Relaxed structures: P42/nmc HgI2(001) on Pn-3m Cu2O(111)

5 cells of HgI2(001) on 3 of Cu2O(111), with [110] along [10-1]; the film is strained by +0.1% and −3.7% in the plane and +2.5% along its normal. The learned potential PET-MAD placed the film on the substrate, for up to three pairs of terminations. DFT then relaxed up to 6 Å on each side of the interface, with the rest of the substrate held and the rest of the film rigid, and the same atoms of each slab alone.

The interface (108 Cu, 20 Hg, 40 I and 54 O atoms), relaxed in r2SCAN+rVV10:
222
Lattice="5.996 0 0 -2.998 15.578 0 0 0 60.48" pbc="T T F"
O 2.999 1.243 7.384
O 0.001 6.436 7.384
O 2.999 11.629 7.384
Cu 1.519 0.443 8.039
Cu 4.517 5.636 8.039
Cu 1.519 10.828 8.039
Cu 4.487 0.474 8.055
Cu 2.973 2.923 8.051
Cu 1.489 5.667 8.055
Cu -0.025 8.116 8.051
Cu -1.509 10.86 8.055
Cu 2.973 13.308 8.051
Cu 0.066 2.376 8.268
Cu 3.064 7.569 8.268
Cu 0.066 12.761 8.268
O 2.997 4.708 8.541
O -0.001 9.9 8.541
O 2.997 15.093 8.541
O -0.016 3.453 9.83
O 2.982 8.646 9.83
O -0.016 13.838 9.83
Cu 3.002 4.97 10.38
Cu -0.008 5.177 10.408
Cu 0.005 10.162 10.38
Cu 2.99 10.37 10.408
Cu 3.002 15.355 10.38
Cu -0.008 15.562 10.408
Cu 1.473 2.617 10.502
Cu 4.5 2.603 10.495
Cu 1.502 7.796 10.495
Cu 4.471 7.809 10.502
Cu -1.496 12.989 10.495
Cu 1.473 13.002 10.502
O 2.985 1.713 11.016
O -0.013 6.906 11.016
O 2.985 12.098 11.016
O 0 0 12.214
O 2.998 5.193 12.214
O 0 10.385 12.214
Cu 0 1.731 12.826
Cu 2.998 1.731 12.826
Cu 1.499 4.327 12.826
Cu 4.497 4.327 12.826
Cu 0 6.923 12.826
Cu 2.998 6.923 12.826
Cu -1.499 9.52 12.826
Cu 1.499 9.52 12.826
Cu 0 12.116 12.826
Cu 2.998 12.116 12.826
Cu -1.499 14.713 12.826
Cu 1.499 14.713 12.826
O 0 3.462 13.438
O 2.998 8.654 13.438
O 0 13.847 13.438
O 2.998 1.731 14.662
O 0 6.923 14.662
O 2.998 12.116 14.662
Cu 1.499 0.865 15.274
Cu 4.497 0.865 15.274
Cu 0 3.462 15.274
Cu 2.998 3.462 15.274
Cu 1.499 6.058 15.274
Cu 4.497 6.058 15.274
Cu 0 8.654 15.274
Cu 2.998 8.654 15.274
Cu -1.499 11.251 15.274
Cu 1.499 11.251 15.274
Cu 0 13.847 15.274
Cu 2.998 13.847 15.274
O 0 0 15.886
O 2.998 5.193 15.886
O 0 10.385 15.886
O 0 3.462 17.11
O 2.998 8.654 17.11
O 0 13.847 17.11
Cu 0 0 17.722
Cu 2.998 0 17.722
Cu 1.499 2.596 17.722
Cu 4.497 2.596 17.722
Cu 0 5.193 17.722
Cu 2.998 5.193 17.722
Cu -1.499 7.789 17.722
Cu 1.499 7.789 17.722
Cu 0 10.385 17.722
Cu 2.998 10.385 17.722
Cu -1.499 12.982 17.722
Cu 1.499 12.982 17.722
O 2.998 1.731 18.334
O 0 6.923 18.334
O 2.998 12.116 18.334
O 0 0 19.558
O 2.998 5.193 19.558
O 0 10.385 19.558
Cu 0 1.731 20.169
Cu 2.998 1.731 20.169
Cu 1.499 4.327 20.169
Cu 4.497 4.327 20.169
Cu 0 6.923 20.169
Cu 2.998 6.923 20.169
Cu -1.499 9.52 20.169
Cu 1.499 9.52 20.169
Cu 0 12.116 20.169
Cu 2.998 12.116 20.169
Cu -1.499 14.713 20.169
Cu 1.499 14.713 20.169
O 0 3.462 20.782
O 2.998 8.654 20.782
O 0 13.847 20.782
O 2.998 1.731 22.005
O 0 6.923 22.005
O 2.998 12.116 22.005
Cu 1.499 0.865 22.617
Cu 4.497 0.865 22.617
Cu 0 3.462 22.617
Cu 2.998 3.462 22.617
Cu 1.499 6.058 22.617
Cu 4.497 6.058 22.617
Cu 0 8.654 22.617
Cu 2.998 8.654 22.617
Cu -1.499 11.251 22.617
Cu 1.499 11.251 22.617
Cu 0 13.847 22.617
Cu 2.998 13.847 22.617
O 2.998 5.195 23.235
O 0 10.385 23.231
O 2.998 15.576 23.173
O 0.022 3.573 24.444
O 2.961 8.646 24.439
O 0.012 13.738 24.445
Cu 1.517 2.636 24.972
Cu 4.527 2.632 24.968
Cu -2.962 15.546 24.985
Cu 0.028 15.498 24.978
Cu 3.009 5.211 25.075
Cu -0.007 5.294 25.118
Cu 1.454 7.813 25.125
Cu 4.458 7.803 25.134
Cu -0.026 10.407 25.071
Cu 2.972 10.371 25.11
Cu -1.498 12.916 25.115
Cu 1.523 12.923 25.117
O 3.023 1.694 25.453
O -0.038 6.992 25.844
O 3.005 12.086 25.812
O -2.907 15.52 26.796
O 3.009 5.172 26.916
O -0.078 10.479 26.908
Cu 0.032 1.707 27.245
Cu 3 1.71 27.312
Cu 1.479 4.2 27.307
Cu 4.544 4.242 27.332
Cu 2.956 6.982 27.326
Cu -1.64 9.582 27.329
Cu -1.318 14.717 27.274
Cu 1.522 14.698 27.29
Cu 1.461 9.559 27.361
Cu -0.029 12.236 27.475
Cu 0.09 6.431 27.643
Cu 3.198 12.469 27.646
O -0.001 3.338 28.031
O 2.918 8.685 27.954
O 0.1 13.945 28.174
I 2.995 1.824 29.721
I 0.424 5.938 30.039
I 3.138 13.337 29.961
I 0.264 10.629 30.188
Hg 0.01 3.109 30.333
Hg 0.187 14.511 30.346
I 3.507 8.013 30.889
Hg -1.375 11.71 32.183
Hg 1.368 9.068 32.287
I -0.074 1.47 32.441
Hg 4.037 6.194 32.948
I 0.06 14.122 33.049
I 2.619 4.036 33.388
I 2.806 10.955 34.066
I 0.09 7.604 34.241
I 2.994 1.482 36.665
I -0.004 4.598 36.665
I 2.994 7.714 36.665
I -0.004 10.829 36.665
I 2.994 13.945 36.665
Hg 4.493 3.042 38.477
Hg 1.495 6.157 38.477
Hg -1.503 9.273 38.477
Hg 1.495 12.388 38.477
Hg -1.503 15.504 38.477
I -0.005 1.482 40.287
I 2.993 4.598 40.287
I -0.005 7.713 40.287
I 2.993 10.829 40.287
I -0.005 13.945 40.287
I 3.003 1.492 43.112
I 0.005 4.608 43.112
I 3.003 7.723 43.112
I 0.005 10.839 43.112
I 3.003 13.955 43.112
Hg 1.486 3.033 44.92
Hg 4.484 6.149 44.92
Hg 1.487 9.265 44.92
Hg -1.511 12.38 44.92
Hg 1.487 15.496 44.92
I -0.009 1.481 46.733
I 2.989 4.597 46.733
I -0.009 7.713 46.733
I 2.989 10.828 46.733
I -0.009 13.944 46.733
I 3 1.48 49.468
I 0.002 4.596 49.468
I 3 7.711 49.468
I 0.002 10.827 49.468
I 3 13.943 49.468
Hg 4.496 3.042 51.278
Hg 1.498 6.158 51.278
Hg -1.5 9.274 51.278
Hg 1.498 12.389 51.278
Hg -1.5 15.505 51.278
I 0 1.484 53.09
I 2.998 4.6 53.09
I 0 7.715 53.09
I 2.998 10.831 53.09
I 0 13.947 53.09

The strained slab of P42/nmc HgI2(001) alone (20 Hg and 40 I atoms), relaxed in r2SCAN+rVV10:
60
Lattice="5.996 0 0 -2.998 15.578 0 0 0 35.84" pbc="T T F"
I 3.002 1.462 6.529
I 0.004 4.578 6.529
I 3.002 7.693 6.529
I 0.004 10.809 6.529
I 3.002 13.925 6.529
Hg 1.5 3.017 8.339
Hg 4.498 6.133 8.339
Hg 1.5 9.249 8.339
Hg -1.498 12.364 8.339
Hg 1.5 15.48 8.339
I 0.006 1.458 10.146
I 3.004 4.573 10.146
I 0.006 7.689 10.146
I 3.004 10.805 10.146
I 0.006 13.92 10.146
I 3 1.464 12.885
I 0.002 4.58 12.885
I 3 7.695 12.885
I 0.002 10.811 12.885
I 3 13.927 12.885
Hg 4.499 3.023 14.697
Hg 1.501 6.139 14.697
Hg -1.497 9.254 14.697
Hg 1.501 12.37 14.697
Hg -1.497 15.486 14.697
I 0.001 1.464 16.507
I 2.999 4.58 16.507
I 0.001 7.695 16.507
I 2.999 10.811 16.507
I 0.001 13.926 16.507
I 3.009 1.474 19.332
I 0.011 4.59 19.332
I 3.009 7.705 19.332
I 0.011 10.821 19.332
I 3.009 13.936 19.332
Hg 1.492 3.015 21.141
Hg 4.49 6.131 21.141
Hg 1.492 9.246 21.141
Hg -1.506 12.362 21.141
Hg 1.492 15.477 21.141
I -0.003 1.463 22.954
I 2.995 4.579 22.954
I -0.003 7.694 22.954
I 2.995 10.81 22.954
I -0.003 13.925 22.954
I 3.006 1.462 25.688
I 0.008 4.577 25.688
I 3.006 7.693 25.688
I 0.008 10.809 25.688
I 3.006 13.924 25.688
Hg 4.501 3.024 27.498
Hg 1.504 6.14 27.498
Hg -1.494 9.255 27.498
Hg 1.503 12.371 27.498
Hg -1.494 15.486 27.498
I 0.006 1.466 29.311
I 3.004 4.582 29.311
I 0.006 7.697 29.311
I 3.004 10.813 29.311
I 0.006 13.928 29.311
